Relaxed point defects in Sn13O10F6 (C2/c)

Each is one defect in a periodic cell, named by the atoms that it adds and removes. Nearby atoms may have rearranged, and its site needn't be the most stable one. Unless it was free, the lattice is the bulk crystal's, which may come from another functional.

O in place of one Sn atom (F36O61Sn77, charge -1, atomic moments summing to 0.8 μB), loosely relaxed in r2SCAN:
174
Lattice="7.4337 -11.1562 -0.0664 7.4337 11.1562 -0.0664 -1.5916 0 22.1644" pbc="T T T"
O 4.843 2.759 0.189
O 12.373 -1.198 0.338
Sn 7.799 -9.391 0.43
O 4.923 -5.001 0.367
Sn 8.004 -2.096 0.392
Sn 7.972 5.421 0.379
F 10.163 -6.79 0.615
Sn 11.428 -3.044 1.144
O 7.302 -4.087 1.215
Sn 11.358 4.366 1.155
O 7.319 10.96 1.248
O 7.193 3.535 1.283
Sn 3.993 0.932 1.385
F 2.629 -3.778 1.499
F 9.984 -0.075 1.506
Sn 5.134 4.149 1.923
Sn 5.284 -3.529 1.991
Sn 12.705 0.226 2.018
O 9.347 4.852 2.133
O 9.346 -2.657 2.161
O 8.604 -9.113 2.416
F 6.668 -6.63 2.74
O 2.059 0.96 2.656
O 4.499 2.389 2.821
Sn 8.651 -4.662 2.856
Sn 1.166 -1.03 2.915
Sn 8.517 2.895 2.867
F 6.679 8.087 2.917
O 4.325 -5.218 3.038
O 11.755 -1.514 2.989
F 6.817 0.825 3.124
Sn 9.708 6.525 3.333
Sn 9.675 -0.963 3.369
O 14.194 -0.482 3.841
O 6.777 -4.149 3.921
O 6.8 3.463 4.066
Sn 5.728 -5.947 4.424
Sn 5.568 1.771 4.478
Sn 5.671 8.915 4.499
F 9.142 -3.434 4.956
F 9.202 4.238 4.956
F 1.667 -0.318 5.183
Sn 7.251 -10.221 5.466
Sn 7.095 -2.709 5.467
Sn 7.174 4.899 5.545
F 5.025 -3.438 6.022
F 12.574 0.417 5.956
F 5.066 4.246 6.187
Sn 8.47 -5.928 6.495
Sn 8.44 1.607 6.484
Sn 8.363 8.84 6.555
O 7.378 -4.157 7.022
O 7.435 3.409 7.069
O -0.078 -0.487 7.155
Sn 4.382 -0.96 7.579
Sn 11.898 2.844 7.572
Sn 4.423 6.573 7.692
O 9.833 2.273 7.922
O 9.794 -5.212 7.977
O 2.345 -1.585 8.004
Sn 12.881 -0.845 7.995
F 7.425 -6.744 8.057
Sn 5.485 -4.603 8.051
F 7.447 0.82 8.094
Sn 5.504 2.944 8.07
F 7.344 8.177 8.247
O 12.221 1.115 8.717
O 4.78 -2.655 8.764
Sn 8.861 3.991 8.948
O 4.766 4.869 8.873
Sn 8.824 -3.503 8.977
Sn 1.353 0.156 8.992
F 11.527 -3.744 9.523
F 4.117 -0.106 9.463
F 11.628 3.65 9.484
O 6.821 -4.057 9.712
Sn 10.132 0.68 9.698
O 6.864 3.498 9.717
O 6.782 10.82 9.732
Sn 2.686 -3.107 9.782
Sn 2.72 4.392 9.844
Sn 6.107 -9.517 10.6
O 9.177 -4.967 10.62
Sn 6.089 -2.071 10.554
O 1.715 -1.312 10.627
O 9.192 2.475 10.556
Sn 6.114 5.436 10.633
O 4.089 -2.497 11.407
O 11.53 1.236 11.351
Sn 7.178 2.075 11.396
Sn 7.143 9.434 11.424
Sn 7.178 -5.414 11.454
O 4.099 4.99 11.487
Sn 3.114 -0.695 12.239
Sn 10.589 3.043 12.191
O 6.424 -10.912 12.32
Sn 10.576 -4.377 12.253
O 6.446 -3.435 12.302
O 6.456 4.032 12.311
F 9.103 0.075 12.432
F 1.717 -3.686 12.55
F 1.721 3.771 12.637
Sn 4.439 -3.969 13.036
Sn 11.853 -0.254 12.985
Sn 4.465 3.505 13.097
O 8.504 2.619 13.188
O 8.496 -4.836 13.263
O 1.076 -1.141 13.27
Sn 7.799 -2.876 13.942
F 5.876 -0.761 13.91
Sn 7.824 4.562 13.946
F 5.883 6.693 13.911
F 5.843 -8.192 13.961
Sn 0.334 0.786 14.04
O 10.892 1.474 13.983
O 3.498 -2.255 14.061
O 3.497 5.22 14.126
Sn 8.832 0.891 14.337
Sn 8.878 -6.531 14.448
Sn 1.43 -2.842 14.445
O 13.264 0.339 14.908
O 5.925 -3.343 15.003
O 5.944 4.13 14.983
Sn 4.863 -1.551 15.505
Sn 12.247 2.144 15.458
Sn 4.89 5.918 15.541
F 8.27 3.334 15.938
F 8.293 -4.029 16.005
F 0.76 -0.427 15.991
Sn 6.081 10.017 16.512
Sn 6.261 -4.763 16.567
Sn 6.204 2.697 16.554
F 11.455 -0.537 16.985
F 4.181 3.553 16.983
F 4.202 -4.037 17.175
Sn 7.606 -1.515 17.594
Sn 0.164 1.985 17.645
Sn 7.588 5.945 17.586
O 6.571 -3.32 18.117
O -1.04 0.287 18.094
O 6.545 4.149 18.099
Sn 11.059 -2.769 18.636
Sn 3.582 -6.512 18.676
Sn 3.558 0.814 18.715
O 8.994 -2.193 19.025
O 8.965 5.237 19.025
F 6.489 -8.341 19.121
Sn 12.093 0.897 19.066
O 1.47 1.282 19.095
Sn 4.625 4.484 19.143
Sn 4.704 -2.892 19.19
F 6.593 -0.752 19.205
F 6.601 6.78 19.156
O 4.294 2.472 19.659
O 11.411 -1.072 19.834
O 3.993 -4.846 19.892
Sn 8 3.509 20.038
Sn 8.093 -3.934 20.054
F 10.769 -3.609 20.545
Sn 0.732 -0.102 20.498
F 10.773 3.75 20.475
F 3.221 0.091 20.669
O 5.949 -10.673 20.849
O 6.076 -3.474 20.815
O 6.029 4.05 20.835
Sn 1.908 -4.396 20.919
Sn 9.352 -0.642 20.858
Sn 1.656 3.414 21.096
Sn 5.229 2.12 21.645
Sn 5.312 9.577 21.65
Sn 5.314 -5.431 21.675
O 8.425 -2.463 21.685
O 8.402 4.964 21.67
O 0.805 1.545 21.996

O in place of one Sn atom (F36O61Sn77, charge -3, atomic moments summing to 0.8 μB), loosely relaxed in r2SCAN:
174
Lattice="7.4337 -11.1562 -0.0664 7.4337 11.1562 -0.0664 -1.5916 0 22.1644" pbc="T T T"
O 12.299 -1.117 0.002
O 2.144 2.168 0.118
F 10.167 -5.839 0.248
Sn 8.064 -2.187 0.251
O 4.73 3.21 0.26
O 5.094 -5.124 0.43
Sn 8.017 5.523 0.495
Sn 11.406 -2.952 0.956
O 7.611 -4.234 1.098
Sn 11.378 4.229 1.219
O 7.233 10.247 1.229
O 7.109 3.734 1.43
Sn 7.844 -8.711 1.453
Sn 12.962 0.212 1.549
F 10.502 0.588 1.513
F 2.863 -3.863 1.592
Sn 3.61 1.266 1.655
O 9.622 -2.14 1.807
Sn 5.128 4.453 2.018
Sn 5.671 -3.812 2.153
O 9.39 4.843 2.247
O 8.46 -7.045 2.275
Sn 9.016 -5.146 2.53
O 1.623 1.111 2.547
O 12.017 -1.202 2.825
Sn 1.256 -1.026 2.792
O 4.262 2.78 2.972
Sn 8.396 2.952 2.959
O 4.509 -5.521 3.071
Sn 9.954 -0.608 3.131
F 6.569 1.134 3.159
F 6.84 8.023 3.191
F 6.026 -7.922 3.299
Sn 9.971 6.47 3.427
O 7.065 -4.751 3.775
O 7.056 10.732 4.013
O 6.747 3.662 4.175
Sn 13.168 -2.003 4.404
Sn 5.8 -6.313 4.57
Sn 5.378 2.072 4.579
F 9.216 4.18 5.146
Sn 7.446 -3.168 5.259
Sn 7.592 -10.107 5.422
F 9.368 -4.234 5.389
F 2.017 -0.128 5.42
Sn 7.252 4.998 5.704
F 5.301 -3.591 5.75
F 12.782 0.641 6.088
F 5.063 4.38 6.294
Sn 1.128 -2.149 6.503
Sn 8.46 1.67 6.531
Sn 8.547 -6.181 6.554
O 7.435 -4.372 7.048
O 0.116 -0.373 7.161
O 7.42 3.429 7.16
Sn 4.594 -0.931 7.477
Sn 11.893 2.917 7.643
Sn 4.419 6.501 7.731
O 2.563 -1.513 7.921
Sn 13.008 -0.686 7.915
O 9.842 -5.402 8.045
Sn 5.513 -4.659 7.96
O 9.823 2.295 8.019
F 7.434 0.815 8.096
F 7.41 -6.854 8.202
Sn 5.526 2.921 8.157
F 7.687 8.294 8.232
O 4.959 -2.665 8.596
O 12.231 1.189 8.785
Sn 8.799 -3.667 8.937
Sn 1.489 0.236 8.914
O 4.814 4.829 8.965
Sn 8.854 3.97 9.1
F 4.379 -0.115 9.374
F 11.485 -3.82 9.578
Sn 2.696 -3.076 9.581
F 11.589 3.726 9.555
O 6.79 -4.189 9.696
O -0.521 -0.16 9.737
Sn 10.193 0.694 9.759
O 6.859 3.405 9.819
Sn 2.73 4.296 9.887
Sn 6.137 -2.156 10.474
O 1.774 -1.314 10.5
Sn 6.155 -9.431 10.632
O 9.136 -5.09 10.637
O 9.195 2.434 10.669
Sn 6.09 5.369 10.739
O 4.113 -2.529 11.274
Sn 7.178 9.497 11.267
Sn 7.123 -5.523 11.433
O 11.565 1.28 11.408
Sn 7.181 1.982 11.494
O 4.074 4.928 11.559
Sn 3.153 -0.751 12.142
O 6.475 -10.89 12.26
Sn 10.498 -4.459 12.286
O 6.404 -3.521 12.265
Sn 10.583 3.024 12.309
F 1.665 -3.749 12.412
O 6.413 3.918 12.391
F 9.122 -0.001 12.552
F 1.647 3.677 12.642
Sn 4.37 -4.032 12.887
Sn 11.921 -0.245 12.986
O 1.088 -1.173 13.126
Sn 4.412 3.424 13.162
O 8.415 -4.937 13.267
O 8.469 2.538 13.305
F 5.819 -8.198 13.892
Sn 7.699 -2.983 13.936
O 3.431 -2.329 13.928
F 5.795 -0.828 13.918
F 5.759 6.573 13.874
Sn 0.408 0.738 13.993
O 10.898 1.463 14.021
Sn 7.761 4.461 14.047
O 3.395 5.129 14.168
Sn 1.355 -2.897 14.298
Sn 8.878 0.817 14.449
Sn 8.777 -6.632 14.457
O 13.33 0.369 14.8
O 5.787 -3.443 14.943
O 5.847 4.054 15.028
Sn 4.723 -1.655 15.452
Sn 12.297 2.125 15.463
Sn 4.795 5.853 15.559
F 0.743 -0.59 15.822
F 8.147 -4.167 15.965
F 8.144 3.272 16.048
Sn 5.975 10.041 16.42
Sn 6.066 -4.881 16.491
F 11.389 -0.316 16.527
Sn 6.045 2.66 16.655
F 4.066 3.597 16.991
F 4.02 -4.171 17.097
Sn 7.409 -1.607 17.413
Sn 7.507 5.897 17.62
Sn 0.225 1.915 17.809
O 6.289 -10.826 17.885
O 6.387 -3.396 17.967
O 6.419 4.135 18.154
Sn 10.945 -2.766 18.332
Sn 3.398 -6.593 18.675
O 8.872 -2.265 18.752
Sn 3.398 0.799 18.916
F 6.393 -8.352 19.109
Sn 4.607 -2.977 19.144
F 6.444 -0.873 19.068
Sn 12.096 0.942 19.095
O 8.823 5.206 19.106
F 6.443 6.813 19.088
Sn 4.549 4.54 19.233
O 1.31 1.195 19.44
O 11.24 -1.087 19.517
O 4.195 2.522 19.753
O 3.905 -4.95 19.879
Sn 8.066 -4.027 19.85
F 10.662 -3.701 20.176
Sn 7.891 3.523 20.171
Sn 9.29 -0.683 20.52
F 10.641 3.665 20.474
O 6.03 -3.605 20.677
O 5.856 -10.865 20.76
F 3.441 0.117 20.839
O 5.949 4.174 20.938
Sn 1.995 -4.415 21.104
Sn 0.51 0.215 21.131
Sn 1.535 3.72 21.122
O 8.423 -2.575 21.415
Sn 5.3 9.428 21.412
Sn 5.381 -5.542 21.532
Sn 5.007 2.256 21.787
O 8.409 4.969 21.779

Sn in place of one F atom (F35O60Sn79, charge +1), relaxed in r2SCAN:
174
Lattice="7.4337 -11.1562 -0.0664 7.4337 11.1562 -0.0664 -1.5916 0 22.1644" pbc="T T T"
O 12.333 -1.216 0.296
O 4.921 2.504 0.347
Sn 8 -9.441 0.37
O 4.907 -4.932 0.355
Sn 7.971 -2.03 0.386
Sn 8.01 5.397 0.365
Sn 11.389 -3.025 1.134
O 7.269 -4.029 1.25
Sn 3.976 0.691 1.196
O 7.289 3.435 1.235
Sn 11.421 4.408 1.163
O 7.257 10.918 1.229
F 9.925 -0.054 1.429
F 2.561 -3.765 1.501
F 2.581 3.686 1.517
Sn 12.689 0.268 1.928
Sn 5.277 -3.467 1.988
Sn 5.274 3.972 1.973
O 9.311 -2.599 2.177
O 1.92 1.136 2.215
O 9.364 4.839 2.165
F 6.735 -6.689 2.912
Sn 8.637 -4.563 2.877
O 11.739 -1.464 2.934
Sn 1.181 -0.807 2.94
F 6.767 0.771 2.892
Sn 8.646 2.878 2.867
F 6.692 8.206 2.864
O 4.35 -5.185 3.021
O 4.362 2.252 3.014
Sn 9.682 -0.881 3.325
Sn 9.714 6.557 3.323
Sn 2.292 2.83 3.4
O 14.135 -0.341 3.847
O 6.775 -4.085 3.962
O 6.789 3.363 3.955
Sn 5.677 9.004 4.444
Sn 5.709 -5.872 4.477
Sn 5.731 1.569 4.461
F 1.658 0.368 4.926
F 9.167 4.044 4.945
F 9.151 -3.41 4.96
Sn 7.043 -10.045 5.456
Sn 7.138 -2.638 5.484
Sn 7.148 4.822 5.47
F 5.053 -3.303 6.121
F 12.398 0.527 6.069
F 5.078 4.165 6.132
Sn 8.44 -5.887 6.532
Sn 8.505 1.61 6.488
Sn 0.976 -2.116 6.58
O -0.115 -0.35 7.029
O 7.409 -4.081 7.06
O 7.442 3.394 7.052
Sn 4.4 -0.864 7.642
Sn 11.964 2.916 7.655
Sn 4.474 6.614 7.653
O 9.893 2.3 7.925
O 9.839 -5.158 7.958
O 2.358 -1.449 8.017
Sn 12.935 -0.773 7.981
Sn 5.484 -4.5 8.065
F 7.533 0.853 8.142
Sn 5.525 2.934 8.058
F 7.368 8.265 8.111
F 7.492 -6.654 8.183
O 4.759 -2.568 8.817
O 12.293 1.181 8.812
O 4.774 4.879 8.841
Sn 8.828 -3.405 8.937
Sn 8.857 4 8.948
Sn 1.504 0.304 9.18
F 11.629 -3.729 9.483
F 4.056 -0.013 9.549
Sn 10.122 0.699 9.647
F 11.634 3.678 9.581
O 6.845 -3.937 9.715
O 6.857 3.492 9.716
O 6.865 10.873 9.743
Sn 2.706 -3.061 9.771
Sn 2.742 4.538 9.758
O 9.177 2.466 10.544
O 9.202 -4.868 10.582
Sn 6.069 -2.015 10.633
Sn 6.102 5.429 10.632
Sn 6.071 -9.623 10.705
O 1.762 -1.288 10.673
Sn 7.146 9.349 11.338
Sn 7.199 -5.335 11.398
O 4.079 -2.527 11.446
O 11.468 1.19 11.387
Sn 7.159 2.029 11.361
O 4.065 5.05 11.479
Sn 1.494 2.486 12.096
Sn 10.55 3.024 12.19
Sn 10.555 -4.321 12.277
O 6.436 -3.435 12.305
Sn 3.101 -0.743 12.335
O 13.701 0.04 12.264
O 6.361 3.961 12.309
F 9.082 0.053 12.47
F 1.681 -3.777 12.553
Sn 11.641 -0.351 12.954
Sn 4.445 -4.019 13.052
Sn 4.417 3.56 13.08
O 8.492 -4.85 13.213
O 8.469 2.598 13.167
O 0.996 -1.252 13.285
F 5.856 -8.38 13.875
F 5.815 -0.833 13.928
F 5.778 6.657 13.948
Sn 7.775 -2.865 13.959
Sn 0.206 0.586 13.974
Sn 7.744 4.5 13.963
O 3.441 -2.364 14.113
O 10.845 1.39 14.05
O 3.42 5.194 14.097
Sn 8.773 -6.578 14.408
Sn 1.39 -2.975 14.446
Sn 8.754 0.896 14.377
O 5.788 4.034 14.931
O 5.915 -3.38 14.991
O 13.317 0.27 14.966
Sn 12.254 2.079 15.443
Sn 4.81 -1.627 15.543
Sn 4.781 5.858 15.564
F 0.877 -0.274 15.902
F 8.166 3.281 15.876
F 8.276 -3.876 16.051
Sn 6.076 2.613 16.549
Sn 6.295 -4.762 16.588
Sn 6.231 10.049 16.623
F 4.085 3.415 17.046
F 4.215 -4.046 17.111
F 11.643 -0.432 17.064
Sn 7.574 -1.493 17.601
Sn 0.197 2.172 17.605
Sn 7.576 5.837 17.552
O 6.479 4.07 18.041
O 6.543 -3.296 18.135
O -0.866 0.386 18.154
Sn 3.599 -6.508 18.665
Sn 11.016 -2.777 18.657
Sn 3.61 0.906 18.714
O 8.962 -2.177 19.035
O 8.948 5.17 18.993
F 6.579 -8.166 19.087
Sn 12.128 0.877 19.1
O 1.545 1.502 19.078
F 6.553 6.646 19.126
Sn 4.657 -2.858 19.167
F 6.539 -0.721 19.198
Sn 4.685 4.591 19.185
O 11.403 -1.068 19.822
O 3.937 -4.824 19.867
O 3.982 2.62 19.865
Sn 8.02 -3.907 20.054
Sn 0.612 -0.205 20.131
Sn 8.089 3.473 20.087
F 10.738 3.75 20.462
F 10.742 -3.606 20.554
F 3.325 0.079 20.605
O 6.039 -10.805 20.794
O 6.002 -3.408 20.817
Sn 9.328 -0.628 20.848
O 6.056 4.034 20.794
Sn 1.907 -4.381 20.898
Sn 1.92 3.074 20.886
Sn 5.312 -5.371 21.669
O 8.37 -2.436 21.688
O 0.974 1.272 21.741
Sn 5.33 2.064 21.663
O 8.425 4.952 21.684
Sn 5.304 9.527 21.674

Sn in place of one F atom (F35O60Sn79, charge +3), loosely relaxed in r2SCAN:
174
Lattice="7.4337 -11.1562 -0.0664 7.4337 11.1562 -0.0664 -1.5916 0 22.1644" pbc="T T T"
Sn 8.188 -9.798 0.312
Sn 8.047 5.393 0.275
O 4.93 -4.918 0.401
Sn 7.997 -1.969 0.421
O 12.319 -1.268 0.368
O 4.972 2.366 0.405
F 9.711 -7.587 1.232
O 7.297 -3.992 1.225
O 7.256 3.492 1.19
Sn 11.4 4.39 1.152
O 7.238 10.848 1.222
Sn 11.365 -3.022 1.291
F 9.902 -0.043 1.442
Sn 4.144 0.631 1.395
F 2.574 -3.761 1.485
Sn 12.67 0.256 1.958
Sn 5.26 3.985 1.954
Sn 5.262 -3.473 2.086
O 9.354 4.826 2.078
O 9.271 -2.562 2.215
O 1.752 1.125 2.214
F 6.665 -6.709 2.756
F 6.408 0.873 2.759
F 6.566 8.268 2.809
Sn 8.652 -4.538 2.927
Sn 8.561 2.935 2.885
O 4.29 -5.221 3.022
O 11.66 -1.424 2.998
Sn 1.156 -0.819 3.044
O 4.151 2.316 2.996
Sn 2.091 2.93 3.277
Sn 9.659 6.527 3.297
Sn 9.614 -0.83 3.366
O 14.098 -0.356 3.837
O 6.614 3.427 3.812
O 6.72 -4.146 3.879
Sn 5.694 -5.969 4.414
Sn 13.049 -2.146 4.415
Sn 5.521 1.694 4.487
F 8.943 4.196 4.793
F 9.045 -3.393 4.889
F 1.574 0.402 4.925
Sn 6.854 4.841 5.436
Sn 6.93 -10.079 5.493
Sn 6.955 -2.699 5.472
F 4.871 3.907 5.81
F 4.949 -3.517 5.93
F 12.342 0.265 5.888
Sn 8.305 1.603 6.431
Sn 8.359 -5.93 6.49
Sn 8.299 8.953 6.497
O 7.296 -4.135 7.012
O 7.242 3.395 6.961
O -0.168 -0.391 7.077
Sn 11.766 2.858 7.504
Sn 4.297 -0.943 7.561
Sn 4.327 6.569 7.606
O 9.711 -5.213 7.941
O 9.685 2.29 7.878
O 2.239 -1.514 7.999
Sn 12.814 -0.854 8.001
F 7.288 0.813 8.016
F 7.33 -6.738 8.057
Sn 5.4 -4.613 8.055
Sn 5.411 2.854 8.081
F 7.258 8.161 8.062
O 4.691 -2.652 8.713
O 12.104 1.128 8.652
O 4.731 4.838 8.717
Sn 8.731 -3.49 8.927
Sn 8.743 4.016 8.896
Sn 1.317 0.226 9.015
F 11.528 -3.789 9.443
F 4.065 -0.097 9.446
F 11.493 3.674 9.405
Sn 10.037 0.733 9.622
O 6.749 -4.045 9.694
O 6.769 3.421 9.687
O 6.728 10.872 9.709
Sn 2.607 -3.062 9.786
Sn 2.648 4.4 9.774
Sn 6.032 -9.467 10.516
Sn 6.032 -2.045 10.496
O 9.151 2.563 10.535
Sn 6.065 5.418 10.527
O 9.131 -4.953 10.581
O 1.667 -1.243 10.651
O 11.445 1.254 11.289
Sn 7.15 -5.378 11.448
O 4.046 -2.473 11.366
Sn 7.181 2.098 11.434
O 4.084 4.985 11.382
Sn 7.108 9.509 11.458
Sn 10.567 -4.344 12.148
Sn 10.576 3.125 12.093
Sn 3.113 -0.653 12.228
O 6.38 -10.787 12.303
O 6.42 -3.376 12.279
O 6.465 4.05 12.295
F 1.664 -3.619 12.545
F 9.257 0.068 12.608
F 1.719 3.825 12.598
Sn 11.703 -0.228 12.837
Sn 4.415 -3.941 12.988
Sn 4.437 3.524 13.008
O 8.504 -4.767 13.245
O 8.613 2.68 13.2
O 1.041 -1.057 13.322
Sn 0.33 0.978 13.844
Sn 7.76 -2.791 13.87
F 5.906 -0.748 13.934
Sn 7.832 4.645 13.904
F 6.035 -8.239 14.005
O 3.504 -2.223 14.023
O 3.543 5.25 14.043
F 5.953 6.76 13.951
O 11.044 1.424 14.066
Sn 8.915 -6.461 14.402
Sn 1.442 -2.791 14.429
Sn 8.941 1.032 14.457
O 5.922 -3.336 15.003
O 5.982 4.162 15.023
O 6.204 -10.713 15.211
Sn 4.856 -1.54 15.489
Sn 4.9 5.941 15.494
Sn 4.951 -9.009 15.567
F 8.394 3.485 15.944
F 8.318 -3.961 16.121
Sn 6.367 -4.779 16.493
F 1.277 -0.054 16.489
Sn 6.382 2.727 16.539
Sn 6.402 10.01 16.544
F 3.917 -4.383 17.232
F 11.832 -0.553 17.223
F 4.295 3.313 17.267
Sn 0.598 1.708 17.445
Sn 7.641 -1.623 17.601
Sn 7.572 6.062 17.574
O 6.452 -3.348 18.042
O 6.655 4.192 18.109
O -0.677 0.184 18.257
Sn 3.609 -6.192 18.4
Sn 11.073 -2.94 18.703
Sn 3.894 0.77 18.813
O 9.042 5.378 18.944
O 9 -2.35 19.047
O 1.772 1.235 19.12
Sn 4.728 -2.777 19.185
Sn 12.334 0.576 19.156
Sn 4.727 4.498 19.167
F 6.63 6.8 19.235
F 6.572 -0.924 19.254
O 3.985 -4.791 19.933
O 11.452 -1.243 19.903
Sn 8.121 3.549 19.904
O 4.066 2.541 19.974
Sn 8.154 -3.966 20.206
Sn 0.874 -0.507 20.16
Sn 5.905 -7.671 20.518
F 10.64 -3.781 20.592
F 3.808 -7.552 20.705
F 3.571 -0.056 20.709
O 6.02 -3.369 20.826
O 6.172 3.951 20.759
Sn 1.902 -4.322 20.917
Sn 9.392 -0.69 20.889
O -1.172 -0.053 20.901
Sn 2.038 2.83 20.904
O 8.499 4.98 21.597
Sn 5.236 -5.142 21.701
O 8.394 -2.459 21.743
Sn 5.444 2.025 21.737
O 1.106 1.013 21.77
Sn 5.304 9.299 21.821

Sn in place of one F atom (F35O60Sn79, charge -1), loosely relaxed in r2SCAN:
174
Lattice="7.4337 -11.1562 -0.0664 7.4337 11.1562 -0.0664 -1.5916 0 22.1644" pbc="T T T"
O 12.317 -1.167 0.215
Sn 8.034 -9.444 0.322
O 4.931 2.475 0.32
O 4.861 -4.994 0.411
Sn 7.899 -2.036 0.379
Sn 7.978 5.403 0.442
Sn 11.327 -2.966 1.05
Sn 3.978 0.647 1.116
O 7.235 -4.038 1.239
Sn 11.373 4.373 1.199
O 7.246 10.932 1.166
O 7.277 3.417 1.259
F 9.883 -0.003 1.433
F 2.588 3.671 1.513
F 2.513 -3.766 1.653
Sn 12.679 0.285 1.857
Sn 5.226 3.947 1.929
Sn 5.228 -3.511 1.988
O 9.248 -2.567 2.172
O 1.918 1.108 2.173
O 9.304 4.829 2.273
Sn 8.614 -4.557 2.843
F 6.684 8.211 2.827
F 6.732 -6.711 2.905
O 11.72 -1.445 2.86
Sn 1.153 -0.835 2.867
F 6.748 0.72 2.922
Sn 8.614 2.862 2.91
O 4.349 2.234 2.99
O 4.327 -5.219 3.073
Sn 9.662 -0.86 3.315
Sn 2.282 2.784 3.38
Sn 9.709 6.507 3.445
O 14.137 -0.358 3.804
O 6.774 -4.115 3.957
O 6.757 3.328 3.986
Sn 13.071 -2.147 4.32
Sn 5.723 -5.9 4.487
Sn 5.683 1.546 4.459
F 1.646 0.358 4.911
F 9.137 -3.43 4.97
F 9.123 3.98 5.032
Sn 7.026 -10.069 5.414
Sn 7.12 -2.685 5.499
Sn 7.085 4.762 5.523
F 12.42 0.373 5.951
F 5.035 -3.384 6.066
F 5.01 4.108 6.143
Sn 8.441 -5.919 6.529
Sn 0.977 -2.128 6.478
Sn 8.418 1.54 6.527
O -0.075 -0.346 7.035
O 7.383 -4.131 7.06
O 7.359 3.322 7.085
Sn 4.459 -0.911 7.595
Sn 11.848 2.844 7.576
Sn 4.412 6.497 7.71
O 2.373 -1.462 7.911
O 9.782 -5.245 8.012
Sn 12.918 -0.817 7.965
O 9.794 2.237 7.962
F 7.431 8.228 8.025
F 7.381 -6.73 8.086
Sn 5.485 -4.583 8.066
F 7.412 0.742 8.132
Sn 5.474 2.858 8.116
O 12.228 1.122 8.717
O 4.758 -2.624 8.775
O 4.746 4.789 8.893
Sn 8.84 -3.535 9.044
Sn 1.429 0.246 8.967
Sn 8.82 3.931 9.005
F 11.543 -3.802 9.525
F 4.135 -0.066 9.475
F 11.589 3.664 9.474
O 6.804 -4.044 9.748
Sn 2.684 -3.065 9.681
Sn 10.162 0.655 9.744
O 6.86 10.866 9.662
O 6.83 3.386 9.764
Sn 2.687 4.34 9.886
Sn 6.135 -9.506 10.595
Sn 6.083 -2.104 10.619
O 1.777 -1.256 10.557
O 9.202 2.437 10.606
O 9.149 -5.027 10.655
Sn 6.078 5.329 10.691
Sn 7.197 9.444 11.335
O 4.047 -2.577 11.389
O 11.571 1.22 11.363
Sn 7.132 -5.444 11.485
Sn 7.198 1.986 11.464
O 4.064 4.912 11.533
Sn 3.134 -0.754 12.235
Sn 10.613 3.012 12.235
O 6.485 -10.95 12.273
Sn 10.531 -4.457 12.332
O 6.395 -3.464 12.346
O 6.418 3.906 12.361
F 1.825 -3.832 12.536
F 9.177 0.038 12.497
F 1.605 3.685 12.691
Sn 4.312 -4.077 12.953
Sn 11.924 -0.279 12.992
O 1.142 -1.25 13.167
O 8.55 2.581 13.233
Sn 4.413 3.421 13.163
O 8.428 -4.897 13.287
F 5.974 -8.298 13.893
F 5.723 6.628 13.885
Sn 7.751 -2.912 13.953
F 5.891 -0.934 13.99
Sn 0.425 0.744 14
O 10.976 1.452 14
Sn 7.768 4.487 14.009
O 3.501 -2.425 14.113
O 3.387 5.14 14.157
Sn 1.394 -2.919 14.413
Sn 8.923 0.871 14.403
Sn 8.767 -6.596 14.487
O 13.388 0.308 14.895
O 5.823 4.082 14.995
O 6.026 -3.454 15.151
Sn 4.933 -9.024 15.528
Sn 4.84 -1.721 15.567
Sn 4.782 5.877 15.56
F 0.86 -0.723 15.838
F 8.144 3.255 15.909
F 8.427 -4.114 16.111
Sn 6.21 10.055 16.548
Sn 6.074 2.676 16.599
Sn 6.481 -4.754 16.734
F 11.625 -0.184 16.965
F 4.061 3.491 17.047
F 4.354 -4.183 17.237
Sn 0.38 2.197 17.41
Sn 7.506 5.963 17.635
Sn 7.547 -1.341 17.661
O -0.804 0.38 18.102
O 6.427 4.162 18.07
O 6.632 -3.205 18.173
Sn 10.976 -2.646 18.582
Sn 3.7 -6.641 18.655
Sn 3.637 0.845 18.733
Sn 6.7 -6.792 18.798
Sn 12.183 0.972 18.965
F 6.259 6.805 19.031
O 8.958 -2.02 19.066
O 1.582 1.483 19.076
Sn 4.615 -2.938 19.177
Sn 4.611 4.633 19.196
O 8.709 5.371 19.211
F 6.536 -0.584 19.263
O 11.433 -0.924 19.713
O 3.99 2.599 19.836
O 3.843 -4.842 19.911
Sn 7.995 -3.893 20.032
Sn 0.561 -0.218 20.001
Sn 8.031 3.56 20.086
F 10.868 -3.424 20.515
F 10.702 3.776 20.527
O 6.069 -10.724 20.711
F 3.404 0.072 20.656
O 5.988 -3.463 20.806
Sn 9.265 -0.527 20.815
Sn 1.943 3.022 20.797
O 5.987 4.093 20.82
Sn 1.857 -4.394 20.903
Sn 5.268 9.567 21.548
Sn 5.242 -5.422 21.644
Sn 5.351 2.085 21.644
O 8.303 -2.286 21.698
O 0.991 1.237 21.702
O 8.365 4.931 21.804
